Relaxed structures from a DFT study of the reaction B2H6(g) → BH3* + BH3(g) (dissociative adsorption; one BH3 stays on the C atom) at the two atoms of one dimer (bare Si and bare C) on otherwise H-covered Si(001)-2×1

They can include metastable forms and reference structures, such as a clean host or a free molecule. Learned potentials proposed many of the starting structures, and made any amorphous part.

A slab (BCH49Si111), relaxed in r2SCAN+rVV10 with the first 64 atoms held:
162
Lattice="15.3748 0 0 0 15.3748 0 0 0 25" pbc="T T F"
H 1.922 0.789 6
H 5.766 0.789 6
H 9.609 0.789 6
H 13.453 0.789 6
H 1.922 3.055 6
H 5.766 3.055 6
H 9.609 3.055 6
H 13.453 3.055 6
H 1.922 4.633 6
H 5.766 4.633 6
H 9.609 4.633 6
H 13.453 4.633 6
H 1.922 6.899 6
H 5.766 6.899 6
H 9.609 6.899 6
H 13.453 6.899 6
H 1.922 8.476 6
H 5.766 8.476 6
H 9.609 8.476 6
H 13.453 8.476 6
H 1.922 10.742 6
H 5.766 10.742 6
H 9.609 10.742 6
H 13.453 10.742 6
H 1.922 12.32 6
H 5.766 12.32 6
H 9.609 12.32 6
H 13.453 12.32 6
H 1.922 14.586 6
H 5.766 14.586 6
H 9.609 14.586 6
H 13.453 14.586 6
Si 1.922 1.922 6.968
Si 5.766 1.922 6.968
Si 9.609 1.922 6.968
Si 13.453 1.922 6.968
Si 1.922 5.766 6.968
Si 5.766 5.766 6.968
Si 9.609 5.766 6.968
Si 13.453 5.766 6.968
Si 1.922 9.609 6.968
Si 5.766 9.609 6.968
Si 9.609 9.609 6.968
Si 13.453 9.609 6.968
Si 1.922 13.453 6.968
Si 5.766 13.453 6.968
Si 9.609 13.453 6.968
Si 13.453 13.453 6.968
Si 0 1.922 8.327
Si 3.844 1.922 8.327
Si 7.687 1.922 8.327
Si 11.531 1.922 8.327
Si 0 5.766 8.327
Si 3.844 5.766 8.327
Si 7.687 5.766 8.327
Si 11.531 5.766 8.327
Si 0 9.609 8.327
Si 3.844 9.609 8.327
Si 7.687 9.609 8.327
Si 11.531 9.609 8.327
Si 0 13.453 8.327
Si 3.844 13.453 8.327
Si 7.687 13.453 8.327
Si 11.531 13.453 8.327
Si 3.882 0 9.688
Si 7.664 0 9.694
Si 11.565 0 9.688
Si 15.341 0 9.687
Si 3.877 3.846 9.69
Si 7.647 3.841 9.678
Si 11.578 3.84 9.675
Si 15.33 3.851 9.696
Si 3.872 7.687 9.685
Si 7.642 7.687 9.668
Si 11.565 7.687 9.678
Si 15.348 7.687 9.675
Si 3.877 11.528 9.69
Si 7.647 11.534 9.678
Si 11.578 11.534 9.675
Si 15.33 11.524 9.697
Si 9.616 3.809 10.919
Si 9.592 7.687 10.924
Si 9.616 11.566 10.919
Si 1.924 0 10.959
Si 9.62 0 10.979
Si 1.918 3.847 10.961
Si 1.92 7.687 10.96
Si 1.918 11.528 10.961
Si 5.774 0 11.136
Si 13.45 0 11.133
Si 5.771 3.848 11.138
Si 5.765 7.687 11.121
Si 13.465 7.687 11.108
Si 5.771 11.526 11.138
Si 13.436 3.87 11.156
Si 13.436 11.505 11.156
Si 9.619 5.734 12.194
Si 9.619 9.641 12.194
Si 1.924 1.923 12.275
Si 9.623 1.929 12.287
Si 1.914 5.768 12.28
Si 1.914 9.607 12.28
Si 9.623 13.446 12.287
Si 1.924 13.452 12.275
Si 5.775 1.926 12.541
Si 13.45 1.931 12.531
Si 5.773 5.783 12.538
Si 5.773 9.592 12.538
Si 5.775 13.449 12.541
Si 13.45 13.444 12.531
Si 13.408 5.817 12.56
Si 13.408 9.557 12.56
Si 7.845 5.728 13.733
Si 7.845 9.646 13.732
Si 0.11 1.924 13.766
Si 3.735 1.924 13.771
Si 7.813 1.931 13.783
Si 11.432 1.987 13.787
Si 0.094 5.777 13.771
Si 3.733 5.77 13.773
Si 11.327 6.011 13.764
Si 11.327 9.364 13.765
Si 0.094 9.598 13.772
Si 3.733 9.605 13.773
Si 7.813 13.444 13.783
Si 11.432 13.388 13.787
Si 0.11 13.45 13.766
Si 3.735 13.451 13.771
Si 8.816 7.687 14.619
C 10.75 7.687 14.554
Si 0.715 0 14.985
Si 3.124 0 14.989
Si 8.427 0 14.991
Si 10.836 0 14.985
Si 0.71 3.85 14.984
Si 3.12 3.846 14.988
Si 8.443 3.852 15.005
Si 10.844 3.987 14.986
Si 0.721 7.687 14.999
Si 3.126 7.687 14.997
Si 10.844 11.388 14.986
Si 0.71 11.525 14.984
Si 3.12 11.529 14.988
Si 8.443 11.522 15.005
B 10.445 7.687 16.144
H 8.909 7.687 16.192
H 0.18 0 16.379
H 3.658 0 16.383
H 7.897 0 16.387
H 11.354 0 16.385
H 0.179 3.843 16.38
H 3.651 3.848 16.383
H 7.882 3.892 16.387
H 11.37 3.931 16.381
H 0.187 7.687 16.393
H 3.668 7.688 16.388
H 11.37 11.444 16.382
H 0.179 11.531 16.38
H 3.652 11.528 16.383
H 7.881 11.482 16.387
H 10.551 6.657 16.752
H 10.551 8.717 16.753

A slab (BCH49Si111), relaxed in r2SCAN+rVV10 with the first 64 atoms held:
162
Lattice="15.3748 0 0 0 15.3748 0 0 0 25" pbc="T T F"
H 1.922 0.789 6
H 5.766 0.789 6
H 9.609 0.789 6
H 13.453 0.789 6
H 1.922 3.055 6
H 5.766 3.055 6
H 9.609 3.055 6
H 13.453 3.055 6
H 1.922 4.633 6
H 5.766 4.633 6
H 9.609 4.633 6
H 13.453 4.633 6
H 1.922 6.899 6
H 5.766 6.899 6
H 9.609 6.899 6
H 13.453 6.899 6
H 1.922 8.476 6
H 5.766 8.476 6
H 9.609 8.476 6
H 13.453 8.476 6
H 1.922 10.742 6
H 5.766 10.742 6
H 9.609 10.742 6
H 13.453 10.742 6
H 1.922 12.32 6
H 5.766 12.32 6
H 9.609 12.32 6
H 13.453 12.32 6
H 1.922 14.586 6
H 5.766 14.586 6
H 9.609 14.586 6
H 13.453 14.586 6
Si 1.922 1.922 6.968
Si 5.766 1.922 6.968
Si 9.609 1.922 6.968
Si 13.453 1.922 6.968
Si 1.922 5.766 6.968
Si 5.766 5.766 6.968
Si 9.609 5.766 6.968
Si 13.453 5.766 6.968
Si 1.922 9.609 6.968
Si 5.766 9.609 6.968
Si 9.609 9.609 6.968
Si 13.453 9.609 6.968
Si 1.922 13.453 6.968
Si 5.766 13.453 6.968
Si 9.609 13.453 6.968
Si 13.453 13.453 6.968
Si 0 1.922 8.327
Si 3.844 1.922 8.327
Si 7.687 1.922 8.327
Si 11.531 1.922 8.327
Si 0 5.766 8.327
Si 3.844 5.766 8.327
Si 7.687 5.766 8.327
Si 11.531 5.766 8.327
Si 0 9.609 8.327
Si 3.844 9.609 8.327
Si 7.687 9.609 8.327
Si 11.531 9.609 8.327
Si 0 13.453 8.327
Si 3.844 13.453 8.327
Si 7.687 13.453 8.327
Si 11.531 13.453 8.327
Si 3.882 0 9.688
Si 7.664 0 9.694
Si 11.565 0 9.688
Si 15.341 0 9.687
Si 3.877 3.846 9.69
Si 7.647 3.841 9.679
Si 11.578 3.84 9.675
Si 15.33 3.851 9.697
Si 3.873 7.687 9.685
Si 7.642 7.687 9.668
Si 11.565 7.687 9.678
Si 15.348 7.687 9.675
Si 3.877 11.528 9.69
Si 7.647 11.534 9.678
Si 11.578 11.534 9.675
Si 15.33 11.524 9.697
Si 9.616 3.809 10.919
Si 9.592 7.687 10.924
Si 9.616 11.566 10.919
Si 1.924 0 10.959
Si 9.62 0 10.979
Si 1.918 3.847 10.962
Si 1.92 7.687 10.96
Si 1.918 11.528 10.962
Si 5.774 0 11.136
Si 13.45 0 11.133
Si 5.771 3.848 11.138
Si 5.765 7.687 11.121
Si 13.464 7.687 11.108
Si 5.771 11.526 11.139
Si 13.436 3.87 11.156
Si 13.436 11.505 11.156
Si 9.619 5.734 12.195
Si 9.619 9.641 12.194
Si 1.924 1.923 12.275
Si 9.623 1.929 12.287
Si 1.914 5.768 12.28
Si 1.915 9.606 12.28
Si 9.623 13.446 12.287
Si 1.924 13.452 12.275
Si 5.775 1.926 12.542
Si 13.45 1.931 12.532
Si 5.773 5.783 12.539
Si 5.773 9.592 12.539
Si 5.775 13.449 12.542
Si 13.45 13.444 12.532
Si 13.407 5.817 12.56
Si 13.408 9.557 12.56
Si 7.845 5.729 13.734
Si 7.846 9.646 13.733
Si 0.11 1.924 13.766
Si 3.735 1.924 13.772
Si 7.813 1.931 13.784
Si 11.432 1.987 13.788
Si 0.094 5.777 13.772
Si 3.733 5.77 13.773
Si 11.326 6.011 13.764
Si 11.326 9.364 13.764
Si 0.094 9.598 13.772
Si 3.733 9.605 13.773
Si 7.812 13.444 13.784
Si 11.432 13.388 13.788
Si 0.109 13.451 13.767
Si 3.735 13.451 13.772
Si 8.815 7.688 14.622
C 10.75 7.688 14.555
Si 0.715 0 14.986
Si 3.124 0 14.989
Si 8.427 0 14.991
Si 10.836 0 14.985
Si 0.709 3.85 14.984
Si 3.12 3.846 14.989
Si 8.443 3.852 15.005
Si 10.844 3.987 14.986
Si 0.721 7.688 14.999
Si 3.126 7.687 14.998
Si 10.844 11.388 14.986
Si 0.71 11.525 14.984
Si 3.12 11.529 14.989
Si 8.443 11.522 15.005
B 10.452 7.688 16.144
H 8.906 7.689 16.193
H 0.181 0 16.38
H 3.658 0 16.384
H 7.898 0 16.387
H 11.354 0.001 16.386
H 0.179 3.843 16.38
H 3.652 3.848 16.384
H 7.882 3.891 16.388
H 11.37 3.931 16.382
H 0.186 7.687 16.393
H 3.669 7.687 16.389
H 11.369 11.445 16.382
H 0.179 11.531 16.38
H 3.652 11.528 16.384
H 7.881 11.482 16.387
H 10.556 6.658 16.753
H 10.555 8.718 16.754
